Relaxed structures from a DFT study of O in place of N at the 180° domain wall on (10-10) in wurtzite AlN

They can include metastable forms and reference structures, such as a clean host or a free molecule. Learned potentials proposed many of the starting structures, and made any amorphous part.

The defect with the wall at one place (Al216N215O, charge +1), relaxed in r2SCAN+rVV10:
432
Lattice="14.9181 0 0 0 12.4148 0 -0.0006 1.5534 24.2525" pbc="T T T"
N 2.722 2.243 0.941
Al 4.642 2.243 0.946
N 7.695 2.243 0.942
Al 9.615 2.243 0.948
N 12.668 2.243 0.943
Al 14.588 2.243 0.947
N 2.722 5.347 0.941
Al 4.642 5.347 0.946
N 7.695 5.347 0.942
Al 9.615 5.347 0.948
N 12.668 5.347 0.943
Al 14.588 5.347 0.947
N 2.722 8.45 0.941
Al 4.642 8.45 0.947
N 7.695 8.45 0.942
Al 9.615 8.45 0.948
N 12.668 8.45 0.943
Al 14.588 8.45 0.948
N 2.722 11.554 0.941
Al 4.642 11.554 0.947
N 7.695 11.554 0.942
Al 9.615 11.554 0.948
N 12.668 11.554 0.943
Al 14.588 11.554 0.947
N 0.253 0.691 1.816
Al 2.141 0.691 1.804
N 5.226 0.691 1.815
Al 7.114 0.691 1.804
N 10.198 0.691 1.817
Al 12.086 0.691 1.805
N 0.253 3.795 1.817
Al 2.141 3.795 1.804
N 5.226 3.795 1.815
Al 7.114 3.795 1.804
N 10.198 3.795 1.817
Al 12.086 3.795 1.806
N 0.253 6.898 1.817
Al 2.141 6.898 1.804
N 5.226 6.898 1.815
Al 7.114 6.898 1.805
N 10.199 6.898 1.817
Al 12.087 6.898 1.806
N 0.253 10.002 1.817
Al 2.141 10.002 1.804
N 5.226 10.002 1.815
Al 7.114 10.002 1.805
N 10.199 10.002 1.817
Al 12.086 10.002 1.806
N 2.733 0.691 3.604
Al 4.628 0.691 3.607
N 7.705 0.691 3.605
Al 9.6 0.691 3.609
N 12.678 0.691 3.606
Al 14.573 0.691 3.608
N 2.733 3.795 3.604
Al 4.628 3.795 3.607
N 7.705 3.795 3.605
Al 9.601 3.795 3.61
N 12.678 3.795 3.607
Al 14.573 3.795 3.609
N 2.732 6.899 3.605
Al 4.628 6.898 3.608
N 7.706 6.899 3.605
Al 9.601 6.899 3.61
N 12.678 6.899 3.608
Al 14.573 6.899 3.61
N 2.733 10.002 3.605
Al 4.628 10.002 3.608
N 7.705 10.002 3.605
Al 9.601 10.002 3.61
N 12.678 10.002 3.607
Al 14.573 10.002 3.609
N 0.247 2.243 4.502
Al 2.146 2.243 4.495
N 5.219 2.243 4.5
Al 7.119 2.243 4.496
N 10.192 2.243 4.503
Al 12.091 2.243 4.497
N 0.247 5.346 4.504
Al 2.146 5.347 4.496
N 5.22 5.347 4.501
Al 7.119 5.347 4.497
N 10.193 5.346 4.503
Al 12.091 5.347 4.499
N 0.247 8.451 4.504
Al 2.146 8.45 4.496
N 5.22 8.45 4.501
Al 7.119 8.45 4.497
N 10.193 8.451 4.503
Al 12.091 8.451 4.499
N 0.247 11.554 4.502
Al 2.146 11.554 4.495
N 5.219 11.554 4.5
Al 7.119 11.554 4.496
N 10.192 11.554 4.503
Al 12.091 11.554 4.497
N 2.733 2.243 6.293
Al 4.632 2.244 6.289
N 7.705 2.243 6.293
Al 9.603 2.244 6.292
N 12.679 2.243 6.296
Al 14.576 2.243 6.289
N 2.733 5.347 6.294
Al 4.632 5.348 6.29
N 7.706 5.347 6.294
Al 9.604 5.347 6.293
N 12.68 5.346 6.298
Al 14.577 5.347 6.294
Al 4.632 8.45 6.29
N 2.733 8.451 6.294
N 7.706 8.451 6.294
Al 9.604 8.45 6.293
N 12.679 8.452 6.298
Al 14.577 8.45 6.294
N 2.733 11.554 6.293
Al 4.632 11.554 6.289
N 7.705 11.554 6.293
Al 9.603 11.554 6.292
N 12.679 11.555 6.296
Al 14.576 11.554 6.289
N 0.248 0.691 7.191
Al 2.147 0.691 7.179
N 5.219 0.691 7.188
Al 7.117 0.691 7.183
N 10.191 0.691 7.193
Al 12.087 0.691 7.183
N 0.248 3.792 7.194
Al 2.146 3.795 7.182
N 5.218 3.795 7.189
Al 7.117 3.796 7.184
N 10.193 3.794 7.193
Al 12.089 3.794 7.187
N 0.247 6.899 7.194
Al 2.145 6.899 7.184
N 5.219 6.899 7.189
Al 7.118 6.899 7.185
N 10.193 6.899 7.192
Al 12.09 6.899 7.188
N 0.248 10.006 7.194
Al 2.146 10.002 7.182
N 5.218 10.002 7.189
Al 7.117 10.002 7.184
N 10.193 10.003 7.193
Al 12.089 10.003 7.187
N 2.733 0.691 8.98
Al 4.634 0.692 8.974
N 7.702 0.692 8.982
Al 9.601 0.692 8.982
N 12.679 0.691 8.984
Al 14.573 0.691 8.97
N 2.731 3.795 8.982
Al 4.633 3.799 8.976
N 7.704 3.795 8.982
Al 9.603 3.796 8.982
N 12.682 3.79 8.989
Al 14.578 3.798 8.979
N 2.732 6.899 8.982
Al 4.633 6.899 8.979
N 7.705 6.899 8.982
Al 9.604 6.899 8.981
N 12.68 6.899 8.986
Al 14.578 6.899 8.983
N 2.731 10.003 8.982
Al 4.633 9.999 8.976
N 7.704 10.003 8.982
Al 9.603 10.002 8.982
N 12.682 10.008 8.989
Al 14.578 10 8.979
N 0.252 2.23 9.889
Al 2.15 2.243 9.859
N 5.212 2.244 9.876
Al 7.11 2.244 9.866
N 10.191 2.242 9.884
Al 12.082 2.24 9.868
N 0.247 5.343 9.882
Al 2.143 5.349 9.869
N 5.217 5.347 9.877
Al 7.114 5.348 9.869
N 10.192 5.346 9.879
Al 12.086 5.347 9.871
Al 2.143 8.449 9.869
N 0.247 8.455 9.883
N 5.217 8.451 9.877
Al 7.114 8.45 9.869
N 10.192 8.452 9.879
Al 12.086 8.451 9.871
N 0.252 11.567 9.889
Al 2.15 11.555 9.859
N 5.212 11.554 9.876
Al 7.11 11.553 9.866
N 10.191 11.556 9.884
Al 12.082 11.557 9.868
Al 14.566 2.285 11.648
Al 14.566 11.513 11.648
N 2.728 2.243 11.667
N 7.698 2.243 11.666
Al 9.584 2.245 11.675
N 12.705 2.226 11.677
Al 4.636 2.253 11.668
N 2.739 5.347 11.666
N 7.711 5.346 11.666
Al 9.599 5.347 11.675
N 12.689 5.342 11.669
Al 14.575 5.35 11.677
Al 4.629 5.351 11.674
Al 4.629 8.447 11.674
Al 14.574 8.448 11.677
N 2.738 8.451 11.666
N 7.711 8.452 11.666
Al 9.599 8.451 11.675
N 12.689 8.456 11.669
Al 4.636 11.545 11.669
N 2.728 11.555 11.667
N 7.698 11.555 11.665
Al 9.584 11.553 11.675
N 12.705 11.572 11.677
N 0.244 3.779 12.543
Al 2.167 3.805 12.54
N 5.2 3.797 12.542
Al 7.124 3.799 12.535
N 10.183 3.79 12.537
Al 12.098 3.795 12.537
N 0.238 6.899 12.542
Al 2.16 6.899 12.537
N 5.207 6.899 12.541
Al 7.129 6.899 12.535
N 10.183 6.899 12.538
Al 12.101 6.899 12.535
N 0.244 10.019 12.543
Al 2.167 9.993 12.54
N 5.2 10.001 12.542
Al 7.124 9.999 12.535
N 10.183 10.008 12.537
Al 12.098 10.003 12.537
O 0.258 13.106 12.529
Al 2.282 13.106 12.547
N 5.178 13.106 12.546
Al 7.118 13.106 12.533
N 10.166 13.106 12.539
Al 12.063 13.106 12.533
Al 0.337 3.804 14.424
N 2.253 3.797 14.413
Al 5.307 3.797 14.422
N 7.224 3.795 14.411
Al 10.277 3.797 14.419
N 12.2 3.796 14.41
Al 0.335 6.899 14.422
N 2.253 6.899 14.413
Al 5.309 6.899 14.42
N 7.227 6.899 14.412
Al 10.278 6.899 14.418
N 12.2 6.899 14.411
Al 0.337 9.994 14.424
N 2.253 10.002 14.413
Al 5.307 10.002 14.422
N 7.224 10.004 14.411
Al 10.277 10.002 14.419
N 12.2 10.003 14.41
N 2.23 13.106 14.394
Al 5.315 13.107 14.428
N 7.225 13.107 14.408
Al 10.27 13.107 14.422
N 12.203 13.107 14.402
Al 0.349 13.106 14.464
N 4.717 2.24 15.284
Al 7.808 2.245 15.277
N 9.697 2.244 15.285
Al 12.769 2.245 15.275
N 14.666 2.239 15.266
Al 2.837 2.254 15.283
N 4.723 5.347 15.287
Al 7.807 5.348 15.278
N 9.696 5.347 15.284
Al 12.777 5.349 15.279
N 14.667 5.347 15.286
Al 2.838 5.352 15.282
Al 2.838 8.447 15.282
Al 12.777 8.449 15.279
N 4.723 8.451 15.287
Al 7.807 8.45 15.278
N 9.696 8.452 15.284
N 14.667 8.451 15.285
Al 2.837 11.545 15.283
N 4.717 11.558 15.284
Al 7.808 11.553 15.277
N 9.697 11.555 15.285
Al 12.769 11.553 15.275
N 14.666 11.559 15.266
Al 0.344 2.245 17.086
N 2.238 2.241 17.068
Al 5.322 2.244 17.085
N 7.216 2.243 17.072
Al 10.292 2.244 17.084
N 12.191 2.243 17.07
Al 0.347 5.35 17.085
N 2.242 5.347 17.074
Al 5.322 5.348 17.085
N 7.216 5.347 17.074
Al 10.292 5.348 17.083
N 12.188 5.348 17.073
Al 0.347 8.449 17.085
N 2.242 8.452 17.074
Al 5.322 8.451 17.085
N 7.216 8.452 17.074
Al 10.292 8.451 17.083
N 12.188 8.451 17.073
Al 0.344 11.553 17.086
N 2.238 11.558 17.067
Al 5.322 11.555 17.085
N 7.216 11.556 17.072
Al 10.292 11.554 17.084
N 12.191 11.555 17.07
Al 2.83 3.796 17.971
N 4.728 3.794 17.969
Al 7.803 3.796 17.971
N 9.703 3.795 17.97
Al 12.772 3.797 17.97
N 14.673 3.794 17.965
Al 2.831 6.899 17.972
N 4.729 6.899 17.97
Al 7.803 6.899 17.971
N 9.702 6.899 17.97
Al 12.773 6.899 17.971
N 14.673 6.899 17.97
Al 2.83 10.002 17.971
N 4.727 10.004 17.969
Al 7.804 10.003 17.971
N 9.703 10.004 17.97
Al 12.772 10.002 17.97
N 14.673 10.004 17.965
Al 2.83 13.107 17.972
N 4.727 13.107 17.969
Al 7.804 13.107 17.971
N 9.703 13.107 17.969
Al 12.772 13.107 17.971
N 14.672 13.107 17.963
Al 0.343 3.796 19.767
N 2.241 3.795 19.759
Al 5.316 3.796 19.767
N 7.215 3.796 19.761
Al 10.289 3.796 19.768
N 12.188 3.796 19.761
Al 0.343 6.9 19.768
N 2.242 6.9 19.762
Al 5.317 6.9 19.768
N 7.215 6.9 19.762
Al 10.289 6.9 19.768
N 12.188 6.9 19.762
Al 0.342 10.004 19.767
N 2.241 10.005 19.759
Al 5.317 10.004 19.767
N 7.215 10.004 19.761
Al 10.289 10.003 19.768
N 12.188 10.004 19.761
Al 0.342 13.107 19.767
N 2.241 13.107 19.759
Al 5.317 13.107 19.768
N 7.215 13.107 19.761
Al 10.289 13.107 19.768
N 12.188 13.107 19.761
Al 2.833 2.244 20.654
N 4.728 2.244 20.657
Al 7.807 2.244 20.655
N 9.702 2.244 20.658
Al 12.778 2.244 20.655
N 14.674 2.244 20.656
Al 2.833 5.348 20.654
N 4.729 5.347 20.657
Al 7.806 5.348 20.655
N 9.702 5.348 20.658
Al 12.778 5.348 20.655
N 14.674 5.347 20.657
Al 2.833 8.452 20.654
N 4.729 8.452 20.657
Al 7.806 8.451 20.655
N 9.702 8.452 20.658
Al 12.778 8.451 20.655
N 14.674 8.452 20.657
Al 2.833 11.555 20.654
N 4.728 11.555 20.657
Al 7.807 11.555 20.655
N 9.702 11.555 20.658
Al 12.778 11.555 20.655
N 14.674 11.556 20.656
N 2.235 2.244 22.446
N 7.208 2.244 22.447
N 12.181 2.244 22.447
N 2.235 5.348 22.446
N 7.208 5.348 22.447
N 12.181 5.348 22.447
N 2.235 8.452 22.446
N 7.208 8.452 22.447
N 12.181 8.452 22.447
N 2.235 11.556 22.446
N 7.209 11.555 22.447
N 12.181 11.555 22.447
Al 0.347 2.244 22.458
Al 5.321 2.244 22.459
Al 10.293 2.244 22.46
Al 0.347 5.348 22.459
Al 5.321 5.348 22.459
Al 10.293 5.348 22.459
Al 0.347 8.452 22.459
Al 5.321 8.452 22.459
Al 10.293 8.452 22.459
Al 0.347 11.555 22.458
Al 5.321 11.555 22.459
Al 10.293 11.555 22.46
Al 2.819 3.796 23.316
N 4.739 3.796 23.32
Al 7.792 3.796 23.316
N 9.712 3.796 23.322
Al 12.764 3.796 23.317
N 14.684 3.796 23.321
Al 2.819 6.9 23.315
N 4.739 6.9 23.32
Al 7.792 6.9 23.316
N 9.712 6.9 23.322
Al 12.764 6.9 23.317
N 14.684 6.9 23.321
Al 2.819 10.003 23.316
N 4.739 10.004 23.32
Al 7.792 10.004 23.317
N 9.712 10.003 23.322
Al 12.764 10.003 23.317
N 14.684 10.004 23.321
Al 2.819 13.107 23.316
N 4.739 13.107 23.32
Al 7.792 13.107 23.317
N 9.712 13.107 23.322
Al 12.764 13.107 23.317
N 14.684 13.107 23.321

The defect with the wall at one place (Al216N215O, charge +1), relaxed in r2SCAN+rVV10:
432
Lattice="14.9181 0 0 0 12.4148 0 -0.0006 1.5534 24.2525" pbc="T T T"
N 2.722 2.243 0.941
Al 4.643 2.243 0.947
N 7.696 2.243 0.942
Al 9.616 2.243 0.948
N 12.668 2.243 0.942
Al 14.588 2.243 0.947
N 2.722 5.346 0.941
Al 4.643 5.346 0.947
N 7.696 5.346 0.942
Al 9.616 5.346 0.948
N 12.668 5.346 0.942
Al 14.588 5.347 0.947
N 2.722 8.45 0.941
Al 4.643 8.45 0.947
Al 9.616 8.45 0.948
N 12.668 8.45 0.942
Al 14.588 8.45 0.947
N 7.696 8.45 0.942
N 2.722 11.554 0.941
Al 4.643 11.554 0.947
N 7.696 11.554 0.942
Al 9.615 11.554 0.948
N 12.668 11.554 0.942
Al 14.588 11.554 0.947
N 0.253 0.691 1.816
Al 2.141 0.691 1.804
N 5.226 0.691 1.815
Al 7.114 0.691 1.804
N 10.199 0.691 1.817
Al 12.087 0.691 1.805
N 0.253 3.794 1.816
Al 2.141 3.795 1.804
N 5.226 3.795 1.815
Al 7.114 3.795 1.804
N 10.199 3.794 1.817
Al 12.087 3.795 1.805
N 0.253 6.898 1.817
Al 2.141 6.898 1.804
N 5.226 6.898 1.816
Al 7.114 6.898 1.805
N 10.199 6.898 1.817
Al 12.087 6.898 1.806
N 0.253 10.002 1.816
Al 2.141 10.002 1.804
N 5.226 10.002 1.816
Al 7.114 10.002 1.805
N 10.199 10.002 1.817
Al 12.087 10.002 1.805
N 2.732 0.691 3.604
Al 4.628 0.691 3.607
N 7.705 0.691 3.605
Al 9.6 0.691 3.609
N 12.678 0.691 3.606
Al 14.573 0.691 3.608
N 2.732 3.795 3.604
Al 4.628 3.795 3.608
N 7.705 3.795 3.605
Al 9.6 3.795 3.61
N 12.678 3.795 3.606
Al 14.573 3.795 3.608
N 2.732 6.898 3.605
Al 4.628 6.898 3.608
N 7.705 6.898 3.605
Al 9.601 6.898 3.61
N 12.678 6.898 3.607
Al 14.573 6.898 3.61
N 2.732 10.002 3.604
Al 4.628 10.002 3.608
N 7.705 10.002 3.605
Al 9.6 10.002 3.61
N 12.678 10.002 3.606
Al 14.573 10.002 3.608
N 0.246 2.243 4.502
Al 2.146 2.243 4.495
N 5.219 2.243 4.5
Al 7.118 2.243 4.496
N 10.191 2.243 4.503
Al 12.09 2.243 4.497
N 0.246 5.346 4.504
Al 2.146 5.347 4.496
N 5.219 5.346 4.501
Al 7.118 5.347 4.497
N 10.192 5.346 4.503
Al 12.091 5.346 4.499
N 0.246 8.451 4.503
Al 2.146 8.45 4.496
N 5.219 8.45 4.501
Al 7.118 8.45 4.497
N 10.192 8.45 4.503
Al 12.091 8.45 4.499
N 0.246 11.554 4.502
Al 2.146 11.554 4.495
N 5.219 11.554 4.5
Al 7.118 11.554 4.496
N 10.191 11.554 4.503
Al 12.09 11.554 4.497
N 2.732 2.243 6.293
Al 4.63 2.244 6.289
N 7.704 2.243 6.294
Al 9.601 2.243 6.292
N 12.677 2.242 6.296
Al 14.574 2.243 6.289
N 2.732 5.347 6.293
Al 4.63 5.347 6.29
N 7.705 5.346 6.294
Al 9.602 5.347 6.293
N 12.678 5.346 6.297
Al 14.575 5.347 6.293
Al 4.63 8.45 6.29
N 2.732 8.45 6.293
N 7.705 8.45 6.294
Al 9.602 8.45 6.293
N 12.678 8.451 6.297
Al 14.575 8.45 6.293
N 2.732 11.554 6.293
Al 4.63 11.553 6.289
N 7.704 11.554 6.294
Al 9.601 11.554 6.292
N 12.677 11.554 6.296
Al 14.574 11.554 6.289
N 0.246 0.691 7.191
Al 2.145 0.691 7.18
N 5.217 0.691 7.188
Al 7.115 0.691 7.184
N 10.189 0.691 7.193
Al 12.085 0.691 7.183
N 0.246 3.791 7.194
Al 2.145 3.795 7.183
N 5.217 3.795 7.189
Al 7.116 3.795 7.185
N 10.191 3.794 7.193
Al 12.088 3.794 7.187
N 0.246 6.899 7.193
Al 2.144 6.898 7.185
N 5.218 6.898 7.189
Al 7.116 6.898 7.186
N 10.191 6.899 7.191
Al 12.089 6.898 7.188
N 0.246 10.005 7.194
Al 2.145 10.002 7.182
N 5.217 10.002 7.189
Al 7.116 10.002 7.185
N 10.191 10.003 7.193
Al 12.088 10.003 7.187
N 2.73 0.691 8.98
Al 4.63 0.691 8.974
N 7.699 0.691 8.983
Al 9.597 0.691 8.98
N 12.677 0.691 8.983
Al 14.569 0.691 8.969
N 2.729 3.794 8.982
Al 4.63 3.798 8.976
N 7.701 3.794 8.982
Al 9.599 3.796 8.98
N 12.68 3.79 8.988
Al 14.575 3.798 8.976
N 2.73 6.899 8.982
Al 4.63 6.899 8.977
N 7.703 6.899 8.982
Al 9.601 6.899 8.98
N 12.678 6.899 8.985
Al 14.575 6.899 8.98
N 2.729 10.003 8.982
Al 4.63 9.999 8.975
N 7.701 10.004 8.982
Al 9.599 10.002 8.98
N 12.68 10.007 8.988
Al 14.575 9.999 8.976
N 0.248 2.231 9.889
Al 2.149 2.243 9.863
N 5.208 2.243 9.877
Al 7.109 2.244 9.872
N 10.19 2.242 9.883
Al 12.082 2.241 9.871
N 0.245 5.343 9.882
Al 2.144 5.348 9.873
N 5.215 5.347 9.877
Al 7.114 5.347 9.874
N 10.191 5.346 9.879
Al 12.086 5.347 9.875
Al 2.144 8.449 9.873
Al 7.114 8.45 9.874
N 0.245 8.454 9.882
N 5.215 8.45 9.877
N 10.191 8.451 9.879
Al 12.086 8.45 9.875
N 0.248 11.566 9.889
Al 2.149 11.554 9.863
N 5.208 11.554 9.877
Al 7.109 11.553 9.872
N 10.19 11.555 9.883
Al 12.082 11.556 9.871
Al 14.562 2.293 11.642
Al 14.562 11.504 11.642
N 2.712 2.24 11.671
Al 4.633 2.249 11.666
N 7.692 2.242 11.669
Al 9.588 2.245 11.669
N 12.694 2.229 11.678
N 2.729 5.346 11.668
N 7.701 5.346 11.669
Al 9.6 5.347 11.669
N 12.68 5.343 11.672
Al 4.631 5.35 11.668
Al 14.576 5.352 11.671
Al 4.631 8.447 11.668
Al 14.576 8.446 11.671
N 2.729 8.451 11.668
N 7.701 8.452 11.669
Al 9.6 8.45 11.669
N 12.68 8.455 11.672
Al 4.633 11.548 11.666
N 2.712 11.557 11.671
N 7.692 11.556 11.669
Al 9.588 11.553 11.669
N 12.694 11.569 11.678
N 0.249 3.781 12.57
Al 2.148 3.805 12.565
N 5.209 3.795 12.564
Al 7.107 3.797 12.559
N 10.19 3.791 12.563
Al 12.08 3.798 12.563
N 0.247 6.899 12.568
Al 2.144 6.899 12.561
N 5.215 6.899 12.565
Al 7.112 6.899 12.56
N 10.191 6.899 12.564
Al 12.084 6.899 12.56
N 0.249 10.017 12.57
Al 2.148 9.993 12.565
N 5.209 10.003 12.564
Al 7.107 10 12.559
N 10.19 10.007 12.563
Al 12.08 10 12.563
O 0.26 13.106 12.563
Al 2.224 13.106 12.56
N 5.196 13.106 12.564
Al 7.101 13.106 12.559
N 10.18 13.106 12.565
Al 12.059 13.106 12.559
N 2.724 13.106 14.348
N 12.7 13.106 14.338
N 2.74 3.798 14.353
Al 4.629 3.8 14.367
N 7.706 3.794 14.352
Al 9.594 3.795 14.364
N 12.686 3.794 14.352
Al 14.568 3.804 14.371
N 2.74 6.899 14.352
Al 4.63 6.899 14.366
N 7.71 6.899 14.352
Al 9.598 6.899 14.364
N 12.685 6.899 14.352
Al 14.572 6.899 14.369
N 2.739 10.001 14.352
Al 4.629 9.998 14.367
N 7.706 10.004 14.352
Al 9.594 10.003 14.364
N 12.686 10.004 14.352
Al 14.568 9.994 14.371
Al 4.631 13.106 14.371
N 7.698 13.106 14.351
Al 9.584 13.107 14.366
Al 14.557 13.106 14.432
N 0.247 2.241 15.209
N 5.198 2.243 15.23
Al 7.122 2.245 15.225
N 10.181 2.24 15.222
Al 12.092 2.248 15.221
Al 2.17 2.253 15.229
N 0.24 5.347 15.226
N 5.208 5.348 15.229
Al 7.129 5.348 15.225
N 10.18 5.346 15.225
Al 12.097 5.349 15.224
Al 2.161 5.351 15.227
Al 2.161 8.447 15.227
Al 7.129 8.45 15.225
Al 12.097 8.449 15.224
N 0.239 8.452 15.226
N 5.208 8.45 15.229
N 10.18 8.453 15.225
Al 2.17 11.545 15.229
Al 12.092 11.55 15.221
N 0.247 11.557 15.209
N 5.198 11.555 15.23
Al 7.122 11.553 15.225
N 10.18 11.558 15.222
Al 0.339 2.245 17.111
N 2.255 2.244 17.097
Al 5.308 2.244 17.113
N 7.226 2.244 17.098
Al 10.278 2.243 17.108
N 12.202 2.242 17.092
Al 0.336 5.349 17.11
N 2.255 5.348 17.1
Al 5.309 5.348 17.11
N 7.229 5.347 17.099
Al 10.278 5.348 17.108
N 12.2 5.347 17.097
Al 0.336 8.449 17.11
N 2.255 8.451 17.1
Al 5.309 8.451 17.11
N 7.229 8.451 17.099
Al 10.278 8.451 17.108
N 12.2 8.452 17.097
Al 0.339 11.553 17.11
N 2.255 11.555 17.097
Al 5.308 11.554 17.113
N 7.226 11.555 17.098
Al 10.278 11.556 17.108
N 12.202 11.556 17.092
Al 2.838 3.798 17.968
N 4.724 3.796 17.975
Al 7.809 3.796 17.965
N 9.697 3.794 17.972
Al 12.78 3.796 17.963
N 14.67 3.794 17.968
Al 2.838 6.899 17.968
N 4.725 6.899 17.974
Al 7.809 6.899 17.966
N 9.697 6.899 17.973
Al 12.78 6.899 17.965
N 14.669 6.899 17.973
Al 2.838 10.001 17.968
N 4.724 10.003 17.974
Al 7.809 10.003 17.965
N 9.698 10.005 17.972
Al 12.78 10.003 17.963
N 14.67 10.005 17.968
Al 2.838 13.107 17.968
N 4.723 13.107 17.974
Al 7.808 13.107 17.965
N 9.697 13.107 17.972
Al 12.78 13.107 17.964
N 14.67 13.107 17.964
Al 0.348 3.796 19.772
N 2.244 3.795 19.761
Al 5.322 3.796 19.774
N 7.218 3.796 19.762
Al 10.294 3.796 19.772
N 12.191 3.795 19.759
Al 0.348 6.899 19.773
N 2.244 6.899 19.762
Al 5.322 6.899 19.774
N 7.218 6.9 19.762
Al 10.294 6.9 19.772
N 12.19 6.9 19.761
Al 0.348 10.003 19.771
N 2.244 10.004 19.761
Al 5.322 10.003 19.774
N 7.218 10.004 19.762
Al 10.293 10.003 19.772
N 12.191 10.004 19.759
Al 0.347 13.107 19.771
N 2.243 13.107 19.76
Al 5.322 13.107 19.774
N 7.218 13.107 19.761
Al 10.293 13.107 19.772
N 12.191 13.107 19.759
Al 2.834 2.244 20.654
N 4.731 2.244 20.659
Al 7.808 2.244 20.654
N 9.704 2.244 20.658
Al 12.779 2.244 20.652
N 14.676 2.243 20.655
Al 2.834 5.348 20.654
N 4.731 5.348 20.659
Al 7.808 5.348 20.654
N 9.704 5.347 20.658
Al 12.779 5.348 20.652
N 14.676 5.347 20.657
Al 2.834 8.451 20.654
N 4.731 8.451 20.659
Al 7.808 8.451 20.654
N 9.704 8.452 20.658
Al 12.779 8.451 20.652
N 14.676 8.452 20.657
Al 2.834 11.555 20.654
N 4.731 11.555 20.659
Al 7.808 11.555 20.654
N 9.704 11.555 20.658
Al 12.779 11.555 20.652
N 14.676 11.556 20.655
N 2.236 2.244 22.446
N 7.21 2.244 22.447
N 12.183 2.244 22.446
N 2.237 5.348 22.447
N 7.21 5.348 22.447
N 12.183 5.348 22.446
N 2.237 8.452 22.447
N 7.21 8.452 22.447
N 12.183 8.452 22.446
N 2.237 11.555 22.446
N 7.21 11.555 22.447
N 12.183 11.555 22.446
Al 0.349 2.244 22.459
Al 5.322 2.244 22.46
Al 10.295 2.244 22.46
Al 0.349 5.348 22.459
Al 5.323 5.348 22.46
Al 10.295 5.348 22.46
Al 0.349 8.452 22.459
Al 5.323 8.451 22.46
Al 10.295 8.452 22.46
Al 0.349 11.555 22.459
Al 5.322 11.555 22.46
Al 10.295 11.555 22.46
Al 2.82 3.796 23.316
N 4.74 3.796 23.321
Al 7.793 3.796 23.316
N 9.713 3.796 23.321
Al 12.765 3.796 23.316
N 14.685 3.796 23.32
Al 2.82 6.9 23.316
N 4.74 6.9 23.321
Al 7.793 6.9 23.316
N 9.714 6.9 23.321
Al 12.765 6.9 23.316
N 14.685 6.9 23.321
Al 2.82 10.003 23.316
N 4.74 10.003 23.321
Al 7.793 10.003 23.316
N 9.714 10.003 23.322
Al 12.765 10.003 23.316
N 14.685 10.004 23.321
Al 2.82 13.107 23.316
N 4.74 13.107 23.321
Al 7.793 13.107 23.316
N 9.714 13.107 23.322
Al 12.765 13.107 23.316
N 14.685 13.107 23.32
